Relaxed surfaces of AlSbZnTe (Pca21)

Miller indices refer to the conventional cell with roughly a = 7.5 Å, b = 8.6 Å, c = 7.1 Å. A slab's termination, or an adsorbate's site, needn't be the most stable one. Unless it was free, the lattice is the bulk crystal's, which may come from another functional.

A (010) slab (8 Al, 8 Sb, 8 Te and 8 Zn atoms), relaxed in r2SCAN+rVV10:
32
Lattice="7.1123 0 0 0 7.473 0 0 0 29.4408" pbc="T T F"
Te 2.72 0.545 7
Te 6.276 3.191 7
Zn 0.263 0.953 7.739
Zn 3.819 2.783 7.739
Al 7.039 4.305 9.283
Sb 2.591 4.401 9.321
Sb 6.147 6.809 9.321
Al 3.483 6.904 9.283
Sb 2.593 0.639 11.482
Al 7.043 0.599 11.481
Al 3.487 3.138 11.481
Sb 6.149 3.098 11.482
Zn 7.109 4.347 13.545
Zn 3.553 6.863 13.545
Te 2.659 4.358 13.697
Te 6.215 6.851 13.697
Te 2.659 0.622 15.744
Te 6.215 3.114 15.744
Zn 7.109 0.61 15.896
Zn 3.553 3.126 15.896
Al 7.043 4.335 17.96
Sb 2.593 4.375 17.959
Sb 6.149 6.834 17.959
Al 3.487 6.874 17.96
Sb 2.591 0.664 20.12
Sb 6.147 3.072 20.12
Al 7.039 0.569 20.158
Al 3.483 3.168 20.158
Zn 0.263 4.69 21.702
Zn 3.819 6.52 21.702
Te 2.72 4.281 22.441
Te 6.276 6.928 22.441
